Relaxed structures from a DFT study of SiPh(OMe)3 adsorbed on TiN(111), with a full layer of O in the places of the next N

They can include metastable forms and reference structures, such as a clean host or a free molecule. Learned potentials proposed many of the starting structures, and made any amorphous part.

A slab (C9H14N57O41SiTi76), relaxed in r2SCAN+rVV10 with the first 76 atoms held:
198
Lattice="13.0203 0 0 -6.5102 11.2759 0 0 0 33" pbc="T T F"
O 1.713 0.198 5
O 6.853 0.791 5
O 11.992 1.385 5
O 4.112 1.978 5
O 9.251 2.572 5
O 1.371 3.165 5
O 6.51 3.759 5
O -1.371 4.352 5
O 3.769 4.946 5
O 8.909 5.539 5
O 1.028 6.133 5
O 6.168 6.726 5
O -1.713 7.319 5
O 3.426 7.913 5
O -4.454 8.506 5
O 0.685 9.1 5
O 5.825 9.693 5
O -2.056 10.287 5
O 3.084 10.88 5
Ti 3.426 0.396 5.95
Ti 8.566 0.989 5.95
Ti 0.685 1.583 5.95
Ti 5.825 2.176 5.95
Ti 10.964 2.769 5.95
Ti 3.084 3.363 5.95
Ti 8.223 3.957 5.95
Ti 0.343 4.55 5.95
Ti 5.482 5.143 5.95
Ti -2.398 5.737 5.95
Ti 2.741 6.33 5.95
Ti 7.881 6.924 5.95
Ti 0 7.517 5.95
Ti 5.14 8.111 5.95
Ti -2.741 8.704 5.95
Ti 2.398 9.298 5.95
Ti -5.482 9.891 5.95
Ti -0.343 10.485 5.95
Ti 4.797 11.078 5.95
N 0 0 7.17
N 5.14 0.594 7.17
N 10.279 1.187 7.17
N 2.398 1.78 7.17
N 7.538 2.374 7.17
N -0.343 2.967 7.17
N 4.797 3.561 7.17
N 9.937 4.154 7.17
N 2.056 4.748 7.17
N 7.195 5.341 7.17
N -0.685 5.935 7.17
N 4.454 6.528 7.17
N -3.426 7.122 7.17
N 1.713 7.715 7.17
N 6.853 8.309 7.17
N -1.028 8.902 7.17
N 4.112 9.495 7.17
N -3.769 10.089 7.17
N 1.371 10.682 7.17
Ti 1.713 0.198 8.389
Ti 6.853 0.791 8.389
Ti 11.992 1.385 8.389
Ti 4.112 1.978 8.389
Ti 9.251 2.572 8.389
Ti 1.371 3.165 8.389
Ti 6.51 3.759 8.389
Ti -1.371 4.352 8.389
Ti 3.769 4.946 8.389
Ti 8.909 5.539 8.389
Ti 1.028 6.133 8.389
Ti 6.168 6.726 8.389
Ti -1.713 7.319 8.389
Ti 3.426 7.913 8.389
Ti -4.454 8.506 8.389
Ti 0.685 9.1 8.389
Ti 5.825 9.693 8.389
Ti -2.056 10.287 8.389
Ti 3.084 10.88 8.389
N 3.417 0.398 9.61
N 8.548 0.986 9.597
N 0.685 1.582 9.607
N 5.823 2.177 9.608
N 10.972 2.769 9.61
N 3.08 3.354 9.612
N 8.227 3.955 9.611
N 0.344 4.54 9.608
N 5.479 5.139 9.612
N -2.398 5.735 9.607
N 2.749 6.348 9.597
N 7.878 6.929 9.613
N -0.001 7.511 9.611
N 5.142 8.112 9.608
N -2.729 8.689 9.598
N 2.407 9.299 9.613
N -5.486 9.897 9.612
N -0.348 10.49 9.613
N 4.806 11.084 9.609
Ti 5.108 0.604 10.825
Ti 10.237 1.184 10.779
Ti 7.529 2.372 10.819
Ti 4.781 3.547 10.834
Ti 9.95 4.15 10.828
Ti 2.074 4.786 10.778
Ti 7.196 5.34 10.799
Ti -0.678 5.906 10.816
Ti 4.46 6.538 10.818
Ti -3.419 7.112 10.816
Ti 1.709 7.722 10.818
Ti 6.849 8.326 10.835
Ti -1.018 8.9 10.816
Ti 4.138 9.516 10.824
Ti -3.743 10.05 10.78
Ti 1.367 10.675 10.815
Ti 0.017 0.04 10.873
Ti 2.356 1.772 10.871
Ti -0.315 2.932 10.872
N 1.75 0.146 12.005
N 11.938 1.378 12.005
N 1.394 3.216 12.005
N -1.37 4.353 12.049
N 6.843 0.79 12.061
N 4.114 1.974 12.057
N 9.247 2.562 12.052
N 6.507 3.758 12.063
N 3.762 4.952 12.054
N 8.907 5.536 12.06
N 1.038 6.134 12.052
N 6.169 6.725 12.063
N -1.708 7.313 12.058
N 3.433 7.919 12.062
N -4.442 8.508 12.057
N 0.686 9.1 12.065
N 5.827 9.69 12.057
N -2.061 10.275 12.057
N 3.079 10.888 12.054
Ti 3.386 0.398 13.22
Ti 10.984 2.737 13.201
Ti 3.038 3.343 13.205
Ti 0.367 4.526 13.203
Ti -5.473 9.93 13.221
Ti 4.829 11.114 13.205
Ti 8.607 0.994 13.325
Ti 5.795 2.168 13.34
Ti 8.235 3.957 13.297
Ti 5.484 5.132 13.298
Ti -2.376 5.712 13.313
Ti 2.736 6.291 13.324
Ti 7.876 6.923 13.297
Ti -0.005 7.509 13.302
Ti 5.153 8.138 13.336
Ti -2.768 8.733 13.338
Ti 2.412 9.291 13.3
Ti -0.337 10.49 13.299
O 5.135 0.589 14.228
O 10.288 1.191 14.244
O 7.532 2.366 14.228
O 4.79 3.558 14.232
O 9.943 4.153 14.227
O 2.05 4.74 14.243
O 7.196 5.339 14.235
O -0.685 5.928 14.229
O 4.452 6.532 14.232
O -3.416 7.116 14.233
O 1.717 7.71 14.229
O 6.857 8.308 14.227
O -1.033 8.896 14.231
O 4.114 9.502 14.235
O -3.773 10.092 14.249
O 1.375 10.687 14.232
O 0.018 0.017 14.361
O 2.372 1.766 14.357
O -0.334 2.956 14.355
Ti 0.669 1.603 14.989
H -1.319 4.092 16.186
H 3.344 3.093 16.361
H 4.913 10.801 16.354
H -2.702 6.061 16.628
H 10.479 0.981 16.748
H 2.245 4.443 16.728
O -0.475 1.195 16.787
O 1.408 2.543 16.788
C 11.357 0.393 17.006
C 2.533 3.431 17.002
C -1.461 4.414 17.211
C -2.247 5.531 17.457
Si 0.174 2.273 17.877
H 11.332 0.085 18.052
H 2.827 3.375 18.051
C -0.861 3.716 18.271
H -5.415 10.866 18.623
H 2.521 0.644 18.763
C -2.441 5.96 18.765
H -3.054 6.832 18.958
C 1.55 0.399 19.199
O 0.699 1.552 19.221
C -1.067 4.16 19.584
C -1.854 5.276 19.826
H 1.688 0.074 20.227
H -0.611 3.628 20.412
H -2.011 5.615 20.844

A slab (C9H14N57O41SiTi76), relaxed in r2SCAN+rVV10 with the first 76 atoms held:
198
Lattice="13.0203 0 0 -6.5102 11.2759 0 0 0 33" pbc="T T F"
O 1.713 0.198 5
O 6.853 0.791 5
O 11.992 1.385 5
O 4.112 1.978 5
O 9.251 2.572 5
O 1.371 3.165 5
O 6.51 3.759 5
O -1.371 4.352 5
O 3.769 4.946 5
O 8.909 5.539 5
O 1.028 6.133 5
O 6.168 6.726 5
O -1.713 7.319 5
O 3.426 7.913 5
O -4.454 8.506 5
O 0.685 9.1 5
O 5.825 9.693 5
O -2.056 10.287 5
O 3.084 10.88 5
Ti 3.426 0.396 5.95
Ti 8.566 0.989 5.95
Ti 0.685 1.583 5.95
Ti 5.825 2.176 5.95
Ti 10.964 2.769 5.95
Ti 3.084 3.363 5.95
Ti 8.223 3.957 5.95
Ti 0.343 4.55 5.95
Ti 5.482 5.143 5.95
Ti -2.398 5.737 5.95
Ti 2.741 6.33 5.95
Ti 7.881 6.924 5.95
Ti 0 7.517 5.95
Ti 5.14 8.111 5.95
Ti -2.741 8.704 5.95
Ti 2.398 9.298 5.95
Ti -5.482 9.891 5.95
Ti -0.343 10.485 5.95
Ti 4.797 11.078 5.95
N 0 0 7.17
N 5.14 0.594 7.17
N 10.279 1.187 7.17
N 2.398 1.78 7.17
N 7.538 2.374 7.17
N -0.343 2.967 7.17
N 4.797 3.561 7.17
N 9.937 4.154 7.17
N 2.056 4.748 7.17
N 7.195 5.341 7.17
N -0.685 5.935 7.17
N 4.454 6.528 7.17
N -3.426 7.122 7.17
N 1.713 7.715 7.17
N 6.853 8.309 7.17
N -1.028 8.902 7.17
N 4.112 9.495 7.17
N -3.769 10.089 7.17
N 1.371 10.682 7.17
Ti 1.713 0.198 8.389
Ti 6.853 0.791 8.389
Ti 11.992 1.385 8.389
Ti 4.112 1.978 8.389
Ti 9.251 2.572 8.389
Ti 1.371 3.165 8.389
Ti 6.51 3.759 8.389
Ti -1.371 4.352 8.389
Ti 3.769 4.946 8.389
Ti 8.909 5.539 8.389
Ti 1.028 6.133 8.389
Ti 6.168 6.726 8.389
Ti -1.713 7.319 8.389
Ti 3.426 7.913 8.389
Ti -4.454 8.506 8.389
Ti 0.685 9.1 8.389
Ti 5.825 9.693 8.389
Ti -2.056 10.287 8.389
Ti 3.084 10.88 8.389
N 3.417 0.399 9.61
N 8.548 0.986 9.597
N 0.685 1.582 9.607
N 5.823 2.177 9.607
N 10.972 2.769 9.61
N 3.08 3.355 9.612
N 8.227 3.955 9.611
N 0.344 4.54 9.608
N 5.478 5.139 9.612
N -2.398 5.734 9.607
N 2.749 6.348 9.597
N 7.879 6.929 9.613
N -0.001 7.51 9.611
N 5.141 8.112 9.607
N -2.729 8.689 9.598
N 2.407 9.299 9.612
N -5.486 9.897 9.612
N -0.348 10.49 9.613
N 4.806 11.084 9.609
Ti 5.108 0.604 10.824
Ti 10.237 1.185 10.78
Ti 7.529 2.372 10.819
Ti 4.782 3.547 10.835
Ti 9.95 4.15 10.83
Ti 2.074 4.787 10.779
Ti 7.195 5.34 10.798
Ti -0.678 5.905 10.817
Ti 4.46 6.538 10.818
Ti -3.419 7.111 10.818
Ti 1.709 7.722 10.818
Ti 6.849 8.326 10.834
Ti -1.018 8.901 10.815
Ti 4.138 9.517 10.824
Ti -3.743 10.05 10.778
Ti 1.367 10.675 10.816
Ti 0.016 0.04 10.873
Ti 2.356 1.773 10.871
Ti -0.315 2.932 10.873
N 1.75 0.146 12.004
N 11.938 1.379 12.006
N 1.393 3.216 12.006
N 6.843 0.79 12.061
N 4.114 1.974 12.056
N 9.247 2.561 12.052
N 6.506 3.758 12.062
N -1.372 4.355 12.052
N 3.762 4.952 12.054
N 8.907 5.536 12.06
N 1.038 6.133 12.052
N 6.169 6.725 12.063
N -1.709 7.312 12.059
N 3.433 7.919 12.062
N -4.442 8.508 12.056
N 0.686 9.101 12.065
N 5.827 9.69 12.056
N -2.061 10.275 12.056
N 3.078 10.888 12.054
Ti 3.387 0.398 13.218
Ti 10.986 2.737 13.203
Ti 3.038 3.344 13.205
Ti 0.366 4.524 13.204
Ti -5.473 9.93 13.218
Ti 4.828 11.114 13.204
Ti 8.608 0.995 13.326
Ti 5.796 2.168 13.341
Ti 8.233 3.957 13.292
Ti 5.483 5.132 13.297
Ti -2.376 5.712 13.326
Ti 2.735 6.291 13.326
Ti 7.875 6.922 13.298
Ti -0.004 7.511 13.295
Ti 5.152 8.138 13.335
Ti -2.767 8.733 13.339
Ti 2.411 9.29 13.301
Ti -0.336 10.49 13.299
O 5.136 0.589 14.228
O 10.288 1.191 14.249
O 7.531 2.366 14.229
O 4.791 3.558 14.232
O 9.94 4.152 14.229
O 2.049 4.741 14.247
O 7.195 5.339 14.233
O -0.683 5.929 14.232
O 4.452 6.533 14.232
O -3.417 7.118 14.228
O 1.718 7.71 14.231
O 6.857 8.309 14.226
O -1.034 8.898 14.23
O 4.115 9.501 14.234
O -3.773 10.093 14.248
O 1.375 10.687 14.233
O 0.019 0.016 14.354
O 2.376 1.766 14.356
O -0.337 2.958 14.358
Ti 0.669 1.603 14.979
H 3.357 3.037 16.362
H 5.08 10.674 16.368
H -2.094 3.71 16.595
H -0.701 4.812 16.581
H 10.531 0.779 16.727
H 2.315 4.427 16.738
O -0.448 1.159 16.776
O 1.398 2.564 16.774
C 11.451 0.269 17.003
C 2.559 3.401 17.004
C -1.43 4.311 17.218
H -2.012 5.052 17.761
Si 0.185 2.243 17.868
H 2.846 3.318 18.053
H 4.936 11.253 18.054
O -0.766 3.486 18.202
H -4.558 11.261 18.378
C 1.642 0.375 19.343
C 0.778 1.477 19.416
H -3.731 10.195 20.431
C -4.397 11.046 20.5
C 0.397 1.958 20.674
H -0.271 2.809 20.741
C 1.726 0.26 21.742
C 0.869 1.351 21.83
H -4.416 11.065 22.646
H 0.57 1.73 22.8

A slab (C9H14N57O41SiTi76), relaxed in r2SCAN+rVV10 with the first 76 atoms held:
198
Lattice="13.0203 0 0 -6.5102 11.2759 0 0 0 33" pbc="T T F"
O 1.713 0.198 5
O 6.853 0.791 5
O 11.992 1.385 5
O 4.112 1.978 5
O 9.251 2.572 5
O 1.371 3.165 5
O 6.51 3.759 5
O -1.371 4.352 5
O 3.769 4.946 5
O 8.909 5.539 5
O 1.028 6.133 5
O 6.168 6.726 5
O -1.713 7.319 5
O 3.426 7.913 5
O -4.454 8.506 5
O 0.685 9.1 5
O 5.825 9.693 5
O -2.056 10.287 5
O 3.084 10.88 5
Ti 3.426 0.396 5.95
Ti 8.566 0.989 5.95
Ti 0.685 1.583 5.95
Ti 5.825 2.176 5.95
Ti 10.964 2.769 5.95
Ti 3.084 3.363 5.95
Ti 8.223 3.957 5.95
Ti 0.343 4.55 5.95
Ti 5.482 5.143 5.95
Ti -2.398 5.737 5.95
Ti 2.741 6.33 5.95
Ti 7.881 6.924 5.95
Ti 0 7.517 5.95
Ti 5.14 8.111 5.95
Ti -2.741 8.704 5.95
Ti 2.398 9.298 5.95
Ti -5.482 9.891 5.95
Ti -0.343 10.485 5.95
Ti 4.797 11.078 5.95
N 0 0 7.17
N 5.14 0.594 7.17
N 10.279 1.187 7.17
N 2.398 1.78 7.17
N 7.538 2.374 7.17
N -0.343 2.967 7.17
N 4.797 3.561 7.17
N 9.937 4.154 7.17
N 2.056 4.748 7.17
N 7.195 5.341 7.17
N -0.685 5.935 7.17
N 4.454 6.528 7.17
N -3.426 7.122 7.17
N 1.713 7.715 7.17
N 6.853 8.309 7.17
N -1.028 8.902 7.17
N 4.112 9.495 7.17
N -3.769 10.089 7.17
N 1.371 10.682 7.17
Ti 1.713 0.198 8.389
Ti 6.853 0.791 8.389
Ti 11.992 1.385 8.389
Ti 4.112 1.978 8.389
Ti 9.251 2.572 8.389
Ti 1.371 3.165 8.389
Ti 6.51 3.759 8.389
Ti -1.371 4.352 8.389
Ti 3.769 4.946 8.389
Ti 8.909 5.539 8.389
Ti 1.028 6.133 8.389
Ti 6.168 6.726 8.389
Ti -1.713 7.319 8.389
Ti 3.426 7.913 8.389
Ti -4.454 8.506 8.389
Ti 0.685 9.1 8.389
Ti 5.825 9.693 8.389
Ti -2.056 10.287 8.389
Ti 3.084 10.88 8.389
N 3.417 0.399 9.609
N 8.548 0.985 9.598
N 0.685 1.582 9.607
N 5.824 2.176 9.606
N 10.972 2.769 9.612
N 3.079 3.355 9.611
N 8.23 3.955 9.612
N 0.343 4.54 9.61
N 5.479 5.14 9.61
N -2.397 5.734 9.608
N 2.748 6.348 9.597
N 7.88 6.929 9.612
N -0.002 7.51 9.612
N 5.142 8.113 9.607
N -2.728 8.688 9.598
N 2.407 9.299 9.612
N -5.487 9.898 9.612
N -0.347 10.489 9.612
N 4.805 11.085 9.61
Ti 5.11 0.604 10.82
Ti 10.236 1.184 10.782
Ti 7.528 2.372 10.815
Ti 4.784 3.548 10.828
Ti 9.953 4.149 10.835
Ti 2.073 4.787 10.78
Ti 7.196 5.341 10.794
Ti -0.677 5.904 10.823
Ti 4.46 6.538 10.816
Ti -3.419 7.112 10.819
Ti 1.71 7.723 10.816
Ti 6.85 8.325 10.834
Ti -1.019 8.902 10.817
Ti 4.138 9.517 10.825
Ti -3.744 10.051 10.777
Ti 1.367 10.675 10.816
Ti 0.015 0.041 10.873
Ti 2.355 1.773 10.871
Ti -0.316 2.932 10.875
N 1.749 0.148 12.004
N 11.933 1.379 12.009
N 1.394 3.216 12.008
N 3.762 4.954 12.049
N 6.845 0.791 12.059
N 4.116 1.976 12.051
N 9.25 2.56 12.055
N 6.51 3.759 12.056
N -1.371 4.352 12.059
N 8.909 5.537 12.062
N 1.038 6.131 12.055
N 6.17 6.728 12.06
N -1.709 7.31 12.062
N 3.431 7.92 12.061
N -4.444 8.509 12.054
N 0.687 9.099 12.065
N 5.824 9.691 12.056
N -2.058 10.275 12.052
N 3.077 10.888 12.056
Ti 3.396 0.388 13.207
Ti 10.999 2.737 13.223
Ti 3.048 3.355 13.204
Ti 0.364 4.508 13.213
Ti -5.474 9.932 13.207
Ti 4.824 11.114 13.217
Ti 8.611 0.997 13.328
Ti 5.796 2.166 13.333
Ti 8.235 3.959 13.29
Ti 5.484 5.138 13.286
Ti -2.373 5.711 13.337
Ti 2.732 6.293 13.322
Ti 7.877 6.923 13.294
Ti -0.003 7.509 13.297
Ti 5.153 8.14 13.337
Ti -2.765 8.728 13.327
Ti 2.409 9.291 13.302
Ti -0.338 10.488 13.299
O 5.136 0.592 14.222
O 7.53 2.369 14.228
O 4.796 3.566 14.213
O 9.935 4.151 14.226
O 2.061 4.738 14.248
O 7.192 5.337 14.236
O -0.679 5.93 14.237
O 4.454 6.533 14.23
O -3.419 7.12 14.232
O 1.718 7.709 14.234
O 6.857 8.312 14.231
O -1.033 8.9 14.233
O 4.113 9.497 14.23
O -3.77 10.094 14.246
O 1.37 10.688 14.235
O 10.284 1.187 14.25
O 2.384 1.768 14.345
O 0.003 0.024 14.35
O -0.341 2.952 14.376
Ti 0.71 1.587 14.976
H -0.035 4.473 16.477
H -4.463 9.911 16.518
H 6.781 9.909 16.491
O 1.134 2.806 16.742
H 6.32 3.61 16.664
H 1.69 4.807 16.709
O 1.121 0.479 16.776
H 7.536 1.484 16.985
C 5.787 2.724 16.989
H 3.888 3.7 16.955
C 0.854 4.193 17.037
C -5.36 10.322 16.979
C 6.469 1.528 17.169
C 4.41 2.771 17.161
C 5.779 0.377 17.536
C 3.699 1.624 17.537
H -0.203 10.713 17.643
C 4.406 0.426 17.728
Si 1.877 1.656 17.68
H -2.628 10.79 18
H 0.676 4.294 18.108
H -5.393 10.125 18.05
O 1.294 1.653 19.181
H 3.093 1.849 20.225
C 2.019 1.769 20.405
H 1.671 2.657 20.934
H 1.817 0.888 21.013

A slab (C9H14N57O41SiTi76), relaxed in r2SCAN+rVV10 with the first 76 atoms held:
198
Lattice="13.0203 0 0 -6.5102 11.2759 0 0 0 33" pbc="T T F"
O 1.713 0.198 5
O 6.853 0.791 5
O 11.992 1.385 5
O 4.112 1.978 5
O 9.251 2.572 5
O 1.371 3.165 5
O 6.51 3.759 5
O -1.371 4.352 5
O 3.769 4.946 5
O 8.909 5.539 5
O 1.028 6.133 5
O 6.168 6.726 5
O -1.713 7.319 5
O 3.426 7.913 5
O -4.454 8.506 5
O 0.685 9.1 5
O 5.825 9.693 5
O -2.056 10.287 5
O 3.084 10.88 5
Ti 3.426 0.396 5.95
Ti 8.566 0.989 5.95
Ti 0.685 1.583 5.95
Ti 5.825 2.176 5.95
Ti 10.964 2.769 5.95
Ti 3.084 3.363 5.95
Ti 8.223 3.957 5.95
Ti 0.343 4.55 5.95
Ti 5.482 5.143 5.95
Ti -2.398 5.737 5.95
Ti 2.741 6.33 5.95
Ti 7.881 6.924 5.95
Ti 0 7.517 5.95
Ti 5.14 8.111 5.95
Ti -2.741 8.704 5.95
Ti 2.398 9.298 5.95
Ti -5.482 9.891 5.95
Ti -0.343 10.485 5.95
Ti 4.797 11.078 5.95
N 0 0 7.17
N 5.14 0.594 7.17
N 10.279 1.187 7.17
N 2.398 1.78 7.17
N 7.538 2.374 7.17
N -0.343 2.967 7.17
N 4.797 3.561 7.17
N 9.937 4.154 7.17
N 2.056 4.748 7.17
N 7.195 5.341 7.17
N -0.685 5.935 7.17
N 4.454 6.528 7.17
N -3.426 7.122 7.17
N 1.713 7.715 7.17
N 6.853 8.309 7.17
N -1.028 8.902 7.17
N 4.112 9.495 7.17
N -3.769 10.089 7.17
N 1.371 10.682 7.17
Ti 1.713 0.198 8.389
Ti 6.853 0.791 8.389
Ti 11.992 1.385 8.389
Ti 4.112 1.978 8.389
Ti 9.251 2.572 8.389
Ti 1.371 3.165 8.389
Ti 6.51 3.759 8.389
Ti -1.371 4.352 8.389
Ti 3.769 4.946 8.389
Ti 8.909 5.539 8.389
Ti 1.028 6.133 8.389
Ti 6.168 6.726 8.389
Ti -1.713 7.319 8.389
Ti 3.426 7.913 8.389
Ti -4.454 8.506 8.389
Ti 0.685 9.1 8.389
Ti 5.825 9.693 8.389
Ti -2.056 10.287 8.389
Ti 3.084 10.88 8.389
N 3.427 0.395 9.605
N 8.567 0.987 9.607
N 0.685 1.58 9.606
N 5.825 2.175 9.605
N 10.966 2.772 9.605
N 3.085 3.363 9.607
N 8.222 3.956 9.607
N 0.342 4.547 9.607
N 5.485 5.14 9.603
N -2.399 5.735 9.607
N 2.741 6.331 9.61
N 7.882 6.925 9.607
N 0.002 7.518 9.609
N 5.138 8.11 9.608
N -2.744 8.702 9.605
N 2.399 9.297 9.607
N -5.48 9.892 9.605
N -0.341 10.484 9.608
N 4.795 11.078 9.608
Ti 5.139 0.595 10.815
Ti 10.281 1.195 10.808
Ti 2.398 1.78 10.809
Ti 7.538 2.369 10.811
Ti -0.341 2.961 10.815
Ti 4.797 3.56 10.814
Ti 9.933 4.15 10.816
Ti 2.054 4.746 10.811
Ti 7.196 5.346 10.814
Ti -0.683 5.935 10.809
Ti 4.462 6.519 10.805
Ti -3.422 7.117 10.815
Ti 1.718 7.719 10.818
Ti 6.851 8.313 10.812
Ti -1.036 8.901 10.805
Ti 4.108 9.495 10.816
Ti -3.765 10.09 10.815
Ti 1.375 10.677 10.817
Ti 6.509 11.27 10.817
N 1.713 0.196 12.056
N 6.851 0.794 12.05
N 11.992 1.385 12.054
N 4.112 1.974 12.055
N 9.254 2.571 12.053
N 1.371 3.163 12.055
N 6.511 3.755 12.054
N -1.369 4.351 12.055
N 3.77 4.946 12.053
N 8.911 5.538 12.056
N 1.031 6.127 12.054
N 6.17 6.721 12.05
N -1.713 7.318 12.054
N 3.418 7.918 12.063
N -4.456 8.506 12.054
N 0.695 9.098 12.063
N 5.829 9.692 12.053
N -2.056 10.283 12.053
N 3.08 10.866 12.063
Ti 3.428 0.392 13.294
Ti 8.575 1.002 13.274
Ti 0.692 1.575 13.295
Ti 5.832 2.169 13.307
Ti 10.966 2.761 13.301
Ti 3.09 3.35 13.286
Ti 8.228 3.952 13.284
Ti 0.347 4.544 13.31
Ti 5.489 5.137 13.301
Ti -2.402 5.732 13.303
Ti 2.755 6.313 13.302
Ti 7.881 6.917 13.292
Ti -0.012 7.513 13.286
Ti 5.153 8.103 13.262
Ti -2.738 8.701 13.297
Ti -5.483 9.885 13.309
Ti -0.352 10.481 13.276
Ti 4.806 11.083 13.271
Ti 2.403 9.3 13.413
O 5.14 0.594 14.225
O 10.279 1.186 14.226
O 2.398 1.777 14.228
O 7.535 2.371 14.227
O -0.341 2.964 14.226
O 4.801 3.558 14.223
O 9.939 4.151 14.227
O 2.056 4.742 14.221
O 7.193 5.34 14.228
O -0.682 5.931 14.202
O 4.462 6.521 14.206
O -3.428 7.12 14.225
O 1.714 7.702 14.213
O 6.856 8.307 14.228
O -1.029 8.903 14.219
O 4.114 9.492 14.23
O -3.77 10.085 14.227
O 1.365 10.692 14.21
O -6.508 11.271 14.228
H 4.99 8.243 16.519
O 2.121 9.318 16.62
H 3.564 10.798 16.623
H 8.39 0.073 16.729
H 5.411 6.536 16.754
O 3.417 6.947 16.95
H -0.453 3.695 17.135
H -2.644 4.848 17.093
C -1.727 5.426 17.128
C -1.779 6.816 17.133
H -2.737 7.323 17.099
C 4.773 7.346 17.108
C 2.586 10.588 17.065
C -0.497 4.778 17.153
H 1.636 5.009 17.2
C 0.679 5.52 17.19
C 0.646 6.921 17.206
C -0.603 7.555 17.174
H -0.655 8.639 17.175
Si 2.189 7.91 17.436
H 5.004 7.553 18.158
H 2.665 10.62 18.153
O 2.412 8.346 19.001
H 3.244 6.626 19.838
C 2.472 7.376 20.038
H 1.511 6.866 20.151
H 2.711 7.89 20.968

The free adsorbate (C9H14O3Si), relaxed in r2SCAN+rVV10:
27
C9H14O3Si
Si 0.532 -0.746 -0.388
C -0.773 1.099 1.364
C -1.567 2.205 1.646
C -2.118 2.948 0.609
C -1.876 2.584 -0.711
C -1.082 1.478 -0.989
C -0.517 0.717 0.042
H -0.345 0.522 2.176
H -1.755 2.488 2.675
H -2.737 3.81 0.828
H -2.305 3.162 -1.521
H -0.899 1.202 -2.023
C 2.744 0.627 -0.942
O 1.799 -0.356 -1.336
H 3.214 0.37 0.013
H 3.514 0.68 -1.71
H 2.274 1.611 -0.844
C 1.843 -2.524 1.111
O 1.011 -1.373 1.045
H 2.038 -2.74 2.161
H 2.795 -2.353 0.6
H 1.355 -3.389 0.654
C -1.479 -2.424 -0.868
O -0.258 -1.843 -1.299
H -1.787 -3.151 -1.618
H -1.361 -2.936 0.092
H -2.262 -1.667 -0.766
